Relaxed structures from a DFT study of an adlayer of dmap on Ni/Si-terminated NiSi(111)

They can include metastable forms and reference structures, such as a clean host or a free molecule. Learned potentials proposed many of the starting structures, and made any amorphous part.

A slab (C20H48N4Ni42O4Si48), relaxed in rev-vdW-DF2 with the first 51 atoms held:
166
Lattice="12.2077 0 0 -3.6401 9.4845 0 0 0 30" pbc="T T F"
Si 10.925 0.632 6
Si 5.643 3.794 6
Si 0.36 6.955 6
Ni 10.224 2.833 6.214
Ni 4.942 5.995 6.214
Ni -0.341 9.156 6.214
Si 5.426 0.475 6.349
Si 0.144 3.637 6.349
Si 7.069 6.798 6.349
Si 1.746 1.488 6.425
Si 8.671 4.65 6.425
Si 3.389 7.811 6.425
Ni 3.874 2.291 6.56
Ni -1.409 5.453 6.56
Ni 5.516 8.614 6.56
Si 8.455 1.331 6.774
Si 3.172 4.492 6.774
Si -2.11 7.654 6.774
Ni 6.365 2.25 7.511
Ni 1.083 5.412 7.511
Ni 8.008 8.573 7.511
Ni -0.119 1.743 7.78
Ni 6.806 4.905 7.78
Ni 1.523 8.066 7.78
Si 9.998 2.662 8.517
Si 4.716 5.824 8.517
Si -0.567 8.985 8.517
Ni 2.372 1.702 8.731
Ni 9.297 4.863 8.731
Ni 4.015 8.025 8.731
Si 6.102 0.357 8.942
Si 4.499 2.505 8.866
Si 0.82 3.518 8.942
Si -0.783 5.667 8.866
Si 7.745 6.68 8.942
Si 6.142 8.828 8.866
Ni 8.229 1.16 9.077
Ni 2.947 4.321 9.077
Ni -2.336 7.483 9.077
Si 0.603 0.2 9.291
Si 7.528 3.361 9.291
Si 2.246 6.522 9.291
Ni 10.721 1.119 10.028
Ni 5.438 4.28 10.028
Ni 0.156 7.441 10.028
Ni 4.236 0.612 10.296
Ni -1.046 3.773 10.296
Ni 5.879 6.934 10.296
Si 2.147 1.531 11.033
Si 9.072 4.692 11.033
Si 3.789 7.854 11.033
Ni 6.707 0.575 11.244
Ni 1.444 3.721 11.2
Ni 8.355 6.906 11.233
Si 8.86 1.359 11.422
Si 5.162 2.394 11.439
Si 3.581 4.535 11.416
Si -1.697 7.683 11.435
Ni 7.316 3.158 11.537
Si -0.109 5.537 11.479
Ni 2.045 6.319 11.546
Si 6.803 8.717 11.454
Ni -3.239 9.483 11.545
Si -0.325 2.225 11.787
Si 6.63 5.388 11.756
Si 1.325 8.536 11.764
Ni 9.721 3.123 12.664
Ni 4.443 6.307 12.735
Ni 3.293 2.627 12.841
Ni -0.876 9.435 12.773
Ni -1.991 5.786 12.856
Ni 4.935 8.983 12.864
Si 6.536 0.277 13.617
Ni 5.805 2.549 13.636
Si 1.251 3.453 13.569
Si 8.175 6.633 13.613
Ni 7.416 8.879 13.644
Ni 0.529 5.718 13.682
Si 0.856 0.368 13.846
Si 7.842 3.526 13.829
Si 2.548 6.74 13.85
Ni 6.38 5.156 13.933
Ni -0.592 2.002 13.987
Si 4.284 4.314 14
Ni 1.043 8.311 13.952
Si -1.033 7.392 14.142
Si 9.528 1.12 14.182
Si 4.217 1.054 14.274
Si -1.065 4.188 14.273
Si 5.812 7.401 14.341
O 3.66 4.599 15.546
O 8.881 1.292 15.729
O -1.544 7.601 15.721
H 2.427 2.987 15.781
O 5.592 7.646 15.975
N 4.087 1.217 16.347
H 6.065 5 16.343
H 9.589 5.904 16.281
H 5.26 2.957 16.351
C 3.167 3.565 16.377
H 6.152 0.729 16.483
H 1.959 1.283 16.529
H 9.811 2.987 16.515
H 11.474 1.222 16.648
H 8.185 7.919 16.636
H 1.392 8.818 16.581
H 4.051 6.464 16.688
C -2.166 6.813 16.735
H -0.949 9.158 16.655
C 9.467 1.983 16.847
C 4.31 2.621 16.793
C 5.192 0.378 16.886
C 2.813 0.722 16.928
C 5.051 6.805 17.002
H -0.383 5.707 17.118
H 1.675 4.873 17.197
C 5.951 5.609 17.256
C 10.658 1.21 17.389
H 7.619 2.914 17.412
C 8.952 7.657 17.379
H 10.384 0.161 17.564
C 2.448 4.183 17.563
H 6.95 5.948 17.557
C -1.042 6.378 17.693
H -2.841 8.59 17.79
H 7.766 1.223 17.93
C 8.318 2.181 17.852
H 4.423 2.598 17.893
H 5.194 0.458 17.987
H 2.854 0.839 18.026
H -0.435 7.274 17.953
H 4.45 8.622 18.008
H 5.533 4.983 18.058
H 1.959 3.399 18.161
H 3.147 4.737 18.21
H 8.475 7.102 18.199
H 2.338 7.166 18.212
H 11.018 1.665 18.323
C 4.909 7.649 18.272
H -0.602 3.875 18.37
H 5.915 7.862 18.67
N -1.517 5.69 18.892
H 8.058 4.606 18.988
N 8.746 2.637 19.176
C -0.698 4.537 19.24
C 2.72 7.28 19.238
N 4.129 6.933 19.287
H 0.323 4.828 19.581
H 2.528 8.329 19.566
C 7.966 3.756 19.674
H 9.421 0.736 19.781
H 6.885 3.509 19.806
H -2.282 7.435 19.807
H 2.14 6.608 19.889
H -1.186 3.966 20.043
C -1.641 6.576 20.039
C 8.789 1.557 20.145
H 7.777 1.136 20.361
H -0.651 6.967 20.375
H 5.714 6.725 20.648
C 4.664 7.054 20.633
H 8.358 4.069 20.655
H -2.092 6.03 20.882
H 4.617 8.092 21.033
H 9.213 1.921 21.094
H 4.094 6.406 21.314

A slab (C20H48N4Ni42O4Si48), relaxed in rev-vdW-DF2 with the first 51 atoms held:
166
Lattice="12.2077 0 0 -3.6401 9.4845 0 0 0 30" pbc="T T F"
Si 10.925 0.632 6
Si 5.643 3.794 6
Si 0.36 6.955 6
Ni 10.224 2.833 6.214
Ni 4.942 5.995 6.214
Ni -0.341 9.156 6.214
Si 5.426 0.475 6.349
Si 0.144 3.637 6.349
Si 7.069 6.798 6.349
Si 1.746 1.488 6.425
Si 8.671 4.65 6.425
Si 3.389 7.811 6.425
Ni 3.874 2.291 6.56
Ni -1.409 5.453 6.56
Ni 5.516 8.614 6.56
Si 8.455 1.331 6.774
Si 3.172 4.492 6.774
Si -2.11 7.654 6.774
Ni 6.365 2.25 7.511
Ni 1.083 5.412 7.511
Ni 8.008 8.573 7.511
Ni -0.119 1.743 7.78
Ni 6.806 4.905 7.78
Ni 1.523 8.066 7.78
Si 9.998 2.662 8.517
Si 4.716 5.824 8.517
Si -0.567 8.985 8.517
Ni 2.372 1.702 8.731
Ni 9.297 4.863 8.731
Ni 4.015 8.025 8.731
Si 6.102 0.357 8.942
Si 4.499 2.505 8.866
Si 0.82 3.518 8.942
Si -0.783 5.667 8.866
Si 7.745 6.68 8.942
Si 6.142 8.828 8.866
Ni 8.229 1.16 9.077
Ni 2.947 4.321 9.077
Ni -2.336 7.483 9.077
Si 0.603 0.2 9.291
Si 7.528 3.361 9.291
Si 2.246 6.522 9.291
Ni 10.721 1.119 10.028
Ni 5.438 4.28 10.028
Ni 0.156 7.441 10.028
Ni 4.236 0.612 10.296
Ni -1.046 3.773 10.296
Ni 5.879 6.934 10.296
Si 2.147 1.531 11.033
Si 9.072 4.692 11.033
Si 3.789 7.854 11.033
Ni 6.708 0.573 11.24
Ni 1.446 3.724 11.194
Ni 8.35 6.905 11.236
Si 8.86 1.362 11.421
Si 5.167 2.393 11.438
Si 3.585 4.535 11.423
Si -1.699 7.687 11.434
Ni 7.317 3.16 11.539
Si -0.111 5.541 11.472
Ni 2.048 6.32 11.547
Si 6.799 8.719 11.454
Ni -3.239 9.483 11.546
Si -0.324 2.225 11.776
Si 6.619 5.387 11.77
Si 1.325 8.536 11.764
Ni 9.712 3.124 12.671
Ni 3.301 2.614 12.833
Ni -1.995 5.794 12.849
Ni 4.44 6.309 12.754
Ni -0.87 9.434 12.771
Ni 4.932 8.991 12.867
Si 1.252 3.442 13.55
Si 6.537 0.281 13.61
Ni 5.802 2.557 13.64
Si 8.166 6.634 13.612
Ni 7.419 8.881 13.641
Ni 0.529 5.716 13.669
Si 0.865 0.359 13.85
Si 7.832 3.54 13.832
Si 2.544 6.742 13.854
Ni -0.59 1.993 13.967
Si 4.269 4.303 14.011
Ni 6.363 5.17 13.957
Ni 1.04 8.306 13.953
Si 9.524 1.119 14.195
Si -1.055 4.184 14.235
Si -1.038 7.39 14.158
Si 4.239 1.042 14.285
Si 5.807 7.434 14.362
O 3.568 4.526 15.539
H 2.451 2.814 15.704
O 8.94 1.306 15.769
O -1.514 7.535 15.751
O 5.55 7.708 15.995
H 9.392 5.946 16.076
C 3.105 3.452 16.338
H 5.981 5.046 16.313
N 4.186 1.189 16.37
H 5.231 3.002 16.379
H 9.909 3.045 16.397
H 4.018 6.391 16.397
H 6.294 0.91 16.467
H 11.525 1.142 16.475
H 8.187 8.065 16.544
H 2.066 1.029 16.566
C -2.299 6.748 16.649
H 1.674 8.894 16.554
C 9.6 2.059 16.807
C 4.298 2.605 16.806
H -0.675 8.996 16.799
C 5.377 0.459 16.875
C 4.902 6.81 16.908
C 2.977 0.586 16.991
H 1.444 4.609 17.045
H -0.556 5.593 17.075
C 5.837 5.657 17.224
C 10.829 1.321 17.31
C 8.89 7.676 17.292
H 7.722 2.875 17.427
C 2.259 4.007 17.469
H 6.824 6.033 17.504
H 10.539 0.349 17.74
C -1.359 6.072 17.659
H 1.131 6.951 17.74
H 3.645 8.332 17.672
H -2.802 8.519 17.774
C 8.552 2.318 17.896
H 4.387 2.605 17.909
H 5.384 0.516 17.977
H 5.447 5.009 18.024
H 3.009 0.767 18.079
H 11.354 1.929 18.064
H 1.817 3.19 18.06
H 2.858 4.641 18.14
H 8.317 7.152 18.069
C 4.267 7.531 18.101
H 8.148 1.342 18.233
H -1.896 5.253 18.176
H 3.564 6.78 18.543
N -0.776 7.023 18.615
H 7.89 4.789 18.653
C 0.666 6.92 18.736
N 9.082 3.107 19.015
H 0.996 5.982 19.243
N 5.047 8.142 19.183
H 6.692 6.819 19.319
H 1.051 7.767 19.327
C 8.15 4.117 19.478
H 7.13 0.023 19.604
H 10.119 1.443 19.806
H -2.49 7.118 19.838
H 7.204 3.683 19.885
C -1.405 6.98 19.924
C 5.872 7.202 19.931
C 9.548 2.314 20.146
C 4.096 8.744 20.113
H 8.615 4.713 20.279
H 5.286 6.334 20.317
H -1.219 6.015 20.453
H 3.402 7.985 20.544
H -1.007 7.792 20.554
H 8.704 1.949 20.772
H 10.198 2.932 20.787
H 6.311 7.723 20.795
H 4.633 9.226 20.941

A slab (C20H48N4Ni42O4Si48), relaxed in rev-vdW-DF2 with the first 51 atoms held:
166
Lattice="12.2077 0 0 -3.6401 9.4845 0 0 0 30" pbc="T T F"
Si 10.925 0.632 6
Si 5.643 3.794 6
Si 0.36 6.955 6
Ni 10.224 2.833 6.214
Ni 4.942 5.995 6.214
Ni -0.341 9.156 6.214
Si 5.426 0.475 6.349
Si 0.144 3.637 6.349
Si 7.069 6.798 6.349
Si 1.746 1.488 6.425
Si 8.671 4.65 6.425
Si 3.389 7.811 6.425
Ni 3.874 2.291 6.56
Ni -1.409 5.453 6.56
Ni 5.516 8.614 6.56
Si 8.455 1.331 6.774
Si 3.172 4.492 6.774
Si -2.11 7.654 6.774
Ni 6.365 2.25 7.511
Ni 1.083 5.412 7.511
Ni 8.008 8.573 7.511
Ni -0.119 1.743 7.78
Ni 6.806 4.905 7.78
Ni 1.523 8.066 7.78
Si 9.998 2.662 8.517
Si 4.716 5.824 8.517
Si -0.567 8.985 8.517
Ni 2.372 1.702 8.731
Ni 9.297 4.863 8.731
Ni 4.015 8.025 8.731
Si 6.102 0.357 8.942
Si 4.499 2.505 8.866
Si 0.82 3.518 8.942
Si -0.783 5.667 8.866
Si 7.745 6.68 8.942
Si 6.142 8.828 8.866
Ni 8.229 1.16 9.077
Ni 2.947 4.321 9.077
Ni -2.336 7.483 9.077
Si 0.603 0.2 9.291
Si 7.528 3.361 9.291
Si 2.246 6.522 9.291
Ni 10.721 1.119 10.028
Ni 5.438 4.28 10.028
Ni 0.156 7.441 10.028
Ni 4.236 0.612 10.296
Ni -1.046 3.773 10.296
Ni 5.879 6.934 10.296
Si 2.147 1.531 11.033
Si 9.072 4.692 11.033
Si 3.789 7.854 11.033
Ni 1.437 3.735 11.24
Ni 6.711 0.571 11.269
Ni 8.334 6.885 11.278
Si 8.862 1.347 11.442
Si 3.59 4.523 11.424
Si -1.711 7.668 11.419
Si 6.793 8.706 11.446
Si 5.179 2.384 11.469
Ni 7.33 3.142 11.541
Si -0.119 5.548 11.464
Ni 0.385 0 11.563
Ni 2.027 6.326 11.557
Si -0.299 2.22 11.741
Si 6.581 5.362 11.791
Si 1.337 8.544 11.769
Ni 4.463 6.318 12.647
Ni -0.781 9.468 12.579
Ni 9.757 3.099 12.71
Ni 3.299 2.593 12.83
Ni -2.014 5.76 12.845
Ni 4.933 8.951 12.862
Si 1.277 3.451 13.619
Ni 7.404 8.798 13.643
Si 6.525 0.235 13.681
Ni 5.777 2.508 13.683
Ni 0.455 5.68 13.671
Si 8.144 6.557 13.652
Si 7.82 3.519 13.811
Si 0.945 0.008 13.917
Ni -0.42 1.838 13.901
Si 2.545 6.463 13.885
Ni 1.102 8.203 13.94
Si 4.18 4.333 13.991
Ni 6.301 5.113 13.999
Si -1.064 7.537 13.959
Si 9.621 1.114 14.068
Si 4.146 0.969 14.322
Si -1.09 4.129 14.311
Si 5.764 7.357 14.362
O 9.026 1.696 15.509
O 3.623 1.14 15.896
O -1.353 3.999 15.935
O 5.505 7.652 15.965
H -2.339 6.617 16.224
H 1.73 4.016 16.299
H 3.523 5.718 16.454
H 0.288 5.965 16.483
H -2.056 8.904 16.547
H 8.714 5.316 16.609
H 0.428 8.727 16.634
H 8.144 0.235 16.696
H 6.911 2.438 16.719
H 2.992 7.413 16.66
C 8.672 1.199 16.804
H 10.584 0.28 16.933
H 5.98 5.114 16.924
C 3.578 0.178 16.972
C 9.623 5.829 16.954
C -1.444 4.837 17.096
C 3.613 6.612 17.093
H 0.692 2.843 17.156
C 5.051 7.065 17.2
C 1.429 3.662 17.299
C 7.749 2.242 17.408
C -0.117 5.549 17.426
C -1.5 9.384 17.366
H 7.041 6.397 17.544
H 1.63 0.84 17.623
C 9.996 0.973 17.556
H 10.553 1.936 17.576
H 8.291 3.187 17.567
C 6.033 5.972 17.637
H 5.393 1.018 17.777
H 2.319 3.238 17.788
H 10.524 4.139 17.922
H 9.419 6.313 17.922
H 5.123 7.879 17.944
C 4.36 0.811 18.128
N 0.927 4.777 18.082
H -0.359 6.402 18.084
H 3.201 6.364 18.08
H -1.518 8.727 18.248
H 3.886 1.785 18.329
H 7.332 1.898 18.363
H 1.387 7.743 18.45
H 7.619 8.354 18.435
H 4.013 4.542 18.613
H 5.439 3.474 18.744
N 9.866 0.381 18.889
N 5.817 5.558 19.025
C 4.958 4.39 19.149
H 2.694 8.723 19.178
C 7.414 9.09 19.226
H 11.96 0.244 19.342
C 1.634 8.394 19.296
N 4.35 0.032 19.363
C 0.617 4.401 19.449
H 7.654 4.496 19.394
H -0.179 3.628 19.537
H 7.676 6.256 19.726
H 8.723 1.943 19.757
C 7.052 5.354 19.769
C 9.625 1.354 19.948
H 1.521 3.993 19.929
H 0.295 5.289 20.016
H 10.48 2.06 20.064
H 4.724 4.215 20.211
H 1.564 7.795 20.217
H 7.248 8.555 20.173
C 4.638 0.863 20.521
H 5.657 1.316 20.49
H 3.903 1.678 20.591
H 6.811 5.157 20.825
H 9.49 0.824 20.903
H 4.57 0.255 21.436

A slab (C25H60N5Ni42O5Si48), relaxed in rev-vdW-DF2 with the first 51 atoms held:
185
Lattice="12.2077 0 0 -3.6401 9.4845 0 0 0 30" pbc="T T F"
Si 10.925 0.632 6
Si 5.643 3.794 6
Si 0.36 6.955 6
Ni 10.224 2.833 6.214
Ni 4.942 5.995 6.214
Ni -0.341 9.156 6.214
Si 5.426 0.475 6.349
Si 0.144 3.637 6.349
Si 7.069 6.798 6.349
Si 1.746 1.488 6.425
Si 8.671 4.65 6.425
Si 3.389 7.811 6.425
Ni 3.874 2.291 6.56
Ni -1.409 5.453 6.56
Ni 5.516 8.614 6.56
Si 8.455 1.331 6.774
Si 3.172 4.492 6.774
Si -2.11 7.654 6.774
Ni 6.365 2.25 7.511
Ni 1.083 5.412 7.511
Ni 8.008 8.573 7.511
Ni -0.119 1.743 7.78
Ni 6.806 4.905 7.78
Ni 1.523 8.066 7.78
Si 9.998 2.662 8.517
Si 4.716 5.824 8.517
Si -0.567 8.985 8.517
Ni 2.372 1.702 8.731
Ni 9.297 4.863 8.731
Ni 4.015 8.025 8.731
Si 6.102 0.357 8.942
Si 4.499 2.505 8.866
Si 0.82 3.518 8.942
Si -0.783 5.667 8.866
Si 7.745 6.68 8.942
Si 6.142 8.828 8.866
Ni 8.229 1.16 9.077
Ni 2.947 4.321 9.077
Ni -2.336 7.483 9.077
Si 0.603 0.2 9.291
Si 7.528 3.361 9.291
Si 2.246 6.522 9.291
Ni 10.721 1.119 10.028
Ni 5.438 4.28 10.028
Ni 0.156 7.441 10.028
Ni 4.236 0.612 10.296
Ni -1.046 3.773 10.296
Ni 5.879 6.934 10.296
Si 2.147 1.531 11.033
Si 9.072 4.692 11.033
Si 3.789 7.854 11.033
Ni 6.74 0.578 11.215
Ni 1.42 3.73 11.245
Ni 8.357 6.898 11.257
Si 8.873 1.411 11.406
Si 3.581 4.514 11.437
Si -1.702 7.664 11.43
Si 6.816 8.713 11.433
Si 5.177 2.381 11.476
Si -0.116 5.546 11.457
Ni 2.048 6.316 11.539
Ni -3.245 9.466 11.508
Ni 7.33 3.186 11.566
Si -0.342 2.214 11.785
Si 6.619 5.391 11.754
Si 1.344 8.548 11.759
Ni 4.456 6.255 12.732
Ni -0.833 9.442 12.651
Ni 9.673 3.19 12.789
Ni 4.949 8.876 12.816
Ni 3.284 2.645 12.855
Ni -1.976 5.799 12.882
Si 6.603 0.334 13.583
Si 1.246 3.468 13.609
Ni 0.522 5.744 13.643
Ni 7.433 8.805 13.617
Ni 5.802 2.543 13.688
Si 8.181 6.529 13.651
Si 0.883 0.327 13.761
Si 9.52 1.143 13.848
Si 2.563 6.669 13.827
Ni 6.391 5.013 13.895
Ni -0.581 1.974 13.981
Ni 1.126 8.331 13.951
Si -0.995 7.493 14.094
Si 4.236 1.024 14.202
Si 4.242 4.244 14.224
Si 7.863 3.307 14.298
Si 5.866 7.27 14.329
Si -1.068 4.251 14.365
O -1.588 7.822 15.63
O 3.488 4.32 15.734
O 8.12 3.407 15.949
O -1.193 4.264 16.046
O 5.49 7.178 15.952
H 7.783 0.574 16.073
H 10.179 0.181 16.208
H -0.4 1.821 16.196
H 2.13 2.344 16.154
H 1.827 0.59 16.355
H 0.849 4.062 16.405
H 6.03 3.629 16.545
H -0.338 6.454 16.548
H 7.869 8.524 16.49
H 1.912 6.892 16.62
H 9.53 2.108 16.683
H 0.21 9.091 16.74
C -0.988 7.295 16.832
H 2.356 8.604 16.774
C 2.021 1.541 16.896
C 8.509 2.436 16.933
C -0.112 3.85 16.914
C 6.935 8.926 16.913
C 7.612 1.209 16.956
H 6.549 1.473 16.979
C 4.127 4.529 17.023
H 4.564 5.532 16.996
H 4.788 2.487 17.121
C -0.219 2.346 17.178
C 5.925 7.837 17.163
C 5.203 3.5 17.25
H 9.59 5.949 17.292
H 2.977 1.451 17.427
C 2.137 7.682 17.353
C -0.139 8.374 17.517
H 5.008 8.284 17.58
H 7.232 6.196 17.652
C -2.136 6.842 17.714
H 7.855 0.616 17.847
N 0.971 1.871 17.832
H 11.113 2.152 17.812
H -2.878 7.648 17.777
H 3.042 7.394 17.906
H 7.162 9.43 17.858
H 2.469 3.558 18.038
H 2.368 5.312 17.992
C 3.063 4.478 18.126
H 9.394 3.892 18.22
C 6.459 6.797 18.162
H -0.777 8.924 18.218
C 8.555 3.188 18.279
H 5.594 3.603 18.271
C -0.144 4.557 18.264
H 0.261 5.575 18.258
N 1.014 7.87 18.263
H 7.641 3.803 18.366
H 5.646 6.108 18.471
H -1.166 4.594 18.651
H -1.789 6.632 18.735
H -3.092 9.416 18.69
H 5.166 0.356 18.921
C 0.819 0.97 18.957
H 0.464 3.965 18.962
N 7.06 7.42 19.349
C 1.355 8.815 19.318
H 6.699 1.702 19.392
N 8.718 2.309 19.447
H 1.765 0.939 19.525
H 4.115 2.499 19.525
N 3.668 4.561 19.473
H 5.769 9.101 19.514
H 0.04 1.354 19.634
H 8.365 5.803 19.652
H 3.116 6.554 19.841
H 2.274 8.5 19.834
H 10.667 2.932 19.965
C 7.447 2.051 20.113
C 6.108 8.232 20.099
H 0.54 8.865 20.057
C 3.678 3.278 20.163
C 7.624 6.39 20.21
C 3.057 5.57 20.322
C 9.681 2.797 20.424
H 5.215 7.651 20.424
H 2.655 2.946 20.456
H 1.986 5.365 20.55
H 7.041 2.963 20.608
H 6.85 5.687 20.599
H 7.577 1.271 20.881
H 9.38 3.765 20.887
H 6.605 8.62 21.003
H 4.286 3.351 21.079
H 8.127 6.859 21.07
H 9.78 2.058 21.234
H 3.603 5.625 21.277

A slab (C25H60N5Ni42O5Si48), relaxed in rev-vdW-DF2 with the first 51 atoms held:
185
Lattice="12.2077 0 0 -3.6401 9.4845 0 0 0 30" pbc="T T F"
Si 10.925 0.632 6
Si 5.643 3.794 6
Si 0.36 6.955 6
Ni 10.224 2.833 6.214
Ni 4.942 5.995 6.214
Ni -0.341 9.156 6.214
Si 5.426 0.475 6.349
Si 0.144 3.637 6.349
Si 7.069 6.798 6.349
Si 1.746 1.488 6.425
Si 8.671 4.65 6.425
Si 3.389 7.811 6.425
Ni 3.874 2.291 6.56
Ni -1.409 5.453 6.56
Ni 5.516 8.614 6.56
Si 8.455 1.331 6.774
Si 3.172 4.492 6.774
Si -2.11 7.654 6.774
Ni 6.365 2.25 7.511
Ni 1.083 5.412 7.511
Ni 8.008 8.573 7.511
Ni -0.119 1.743 7.78
Ni 6.806 4.905 7.78
Ni 1.523 8.066 7.78
Si 9.998 2.662 8.517
Si 4.716 5.824 8.517
Si -0.567 8.985 8.517
Ni 2.372 1.702 8.731
Ni 9.297 4.863 8.731
Ni 4.015 8.025 8.731
Si 6.102 0.357 8.942
Si 4.499 2.505 8.866
Si 0.82 3.518 8.942
Si -0.783 5.667 8.866
Si 7.745 6.68 8.942
Si 6.142 8.828 8.866
Ni 8.229 1.16 9.077
Ni 2.947 4.321 9.077
Ni -2.336 7.483 9.077
Si 0.603 0.2 9.291
Si 7.528 3.361 9.291
Si 2.246 6.522 9.291
Ni 10.721 1.119 10.028
Ni 5.438 4.28 10.028
Ni 0.156 7.441 10.028
Ni 4.236 0.612 10.296
Ni -1.046 3.773 10.296
Ni 5.879 6.934 10.296
Si 2.147 1.531 11.033
Si 9.072 4.692 11.033
Si 3.789 7.854 11.033
Ni 8.361 6.904 11.207
Ni 6.717 0.591 11.295
Ni 1.42 3.727 11.26
Si 8.876 1.405 11.438
Si 3.579 4.517 11.419
Si -1.705 7.653 11.438
Si 6.819 8.72 11.443
Si 5.176 2.396 11.45
Si -0.132 5.54 11.458
Ni 2.034 6.303 11.521
Ni -3.231 9.479 11.534
Ni 7.332 3.185 11.58
Si 6.638 5.39 11.725
Si 1.34 8.536 11.74
Si -0.36 2.211 11.78
Ni 4.486 6.255 12.735
Ni -0.857 9.414 12.686
Ni 3.293 2.631 12.847
Ni 9.7 3.195 12.76
Ni 4.938 8.894 12.835
Ni -1.983 5.775 12.891
Si 1.241 3.423 13.616
Ni 0.515 5.682 13.649
Si 8.176 6.583 13.557
Ni 7.432 8.877 13.627
Si 6.542 0.225 13.662
Ni 5.806 2.456 13.671
Si 0.899 0.362 13.834
Si 2.553 6.612 13.763
Si 9.466 1.196 13.931
Ni 6.465 4.989 13.86
Ni 1.08 8.227 13.902
Ni -0.595 1.962 13.967
Si 4.331 4.233 14.081
Si -1.03 7.412 14.136
Si 4.141 0.963 14.213
Si 5.898 7.322 14.308
Si 7.875 3.171 14.355
Si -1.06 4.206 14.395
O -1.646 7.839 15.628
O 3.644 0.84 15.816
H 2.418 2.871 15.977
O 8.104 3.61 15.97
H 8.384 5.97 16.019
O 5.679 7.326 15.979
O -1.189 4.184 16.092
H 2.168 5.371 16.076
N 3.972 4.292 16.152
H 3.646 6.378 16.184
H 8.105 7.728 16.167
H 10.143 0.54 16.311
H 7.365 1.153 16.437
H 5.15 2.063 16.436
H 0.796 3.722 16.427
H 5.985 3.69 16.456
C 3.156 5.461 16.531
H 5.685 5.414 16.65
C 8.582 6.863 16.631
C 4.124 1.818 16.737
C 3.26 3.075 16.656
C 5.277 4.418 16.843
H -1.655 6.139 16.809
H 0.467 6.217 16.845
C -2.146 7.109 16.765
H 4.396 8.721 16.774
C -0.064 4.105 16.998
C 5.377 8.276 17.017
H 9.422 2.571 17.142
C 8.376 2.903 17.197
C 6.415 9.377 17.193
C 7.453 1.712 17.38
H 7.404 8.955 17.406
H -0.486 2.095 17.62
H 2.844 3.328 17.649
C 0.282 5.45 17.613
H 3.066 5.485 17.628
H 8.116 6.675 17.605
H 6.469 2.043 17.711
H -0.683 8.254 17.768
H 5.119 4.269 17.927
H -2.312 8.912 17.922
H 7.436 4.648 17.998
C -1.726 7.972 17.961
H 9.764 0.502 18.057
C 4.13 1.235 18.138
C -0.404 3.085 18.096
H 4.702 0.298 18.155
H 7.823 1.038 18.162
H 1.187 5.334 18.221
H -0.524 5.785 18.274
H 4.745 6.565 18.251
H 2.799 8.339 18.31
C 8.182 3.926 18.351
C 5.27 7.528 18.363
H 3.105 1.033 18.472
H 10.811 3.337 18.512
H 9.117 4.507 18.52
H 6.292 7.297 18.703
H 0.954 0.974 18.826
H 4.593 1.94 18.849
N 0.603 3.009 19.172
N -1.787 7.325 19.282
C 3.17 8.195 19.336
H 8.327 7.076 19.402
N 4.614 8.358 19.375
N 7.662 3.339 19.588
H 0.273 7.566 19.641
C 0.727 1.647 19.659
H 9.135 1.832 19.707
H 2.851 7.179 19.676
H 6.253 4.874 19.88
H 0.139 4.907 20.014
C 9.159 7.473 19.992
H 2.686 8.943 19.983
C -0.688 7.745 20.144
H -0.206 1.281 20.152
H 8.925 8.53 20.25
C 8.655 2.592 20.339
C 0.319 3.873 20.318
H 1.544 1.58 20.396
C 7.019 4.321 20.444
H -0.735 8.821 20.424
C 5.129 8.121 20.713
H 6.211 8.322 20.741
H 9.451 3.251 20.756
H -0.573 3.526 20.886
H 7.731 5.061 20.875
H 9.203 6.9 20.931
H 1.181 3.858 21.003
H 4.958 7.076 21.065
H -0.706 7.156 21.075
H 8.171 2.072 21.181
H 6.524 3.808 21.284
H 4.634 8.8 21.424
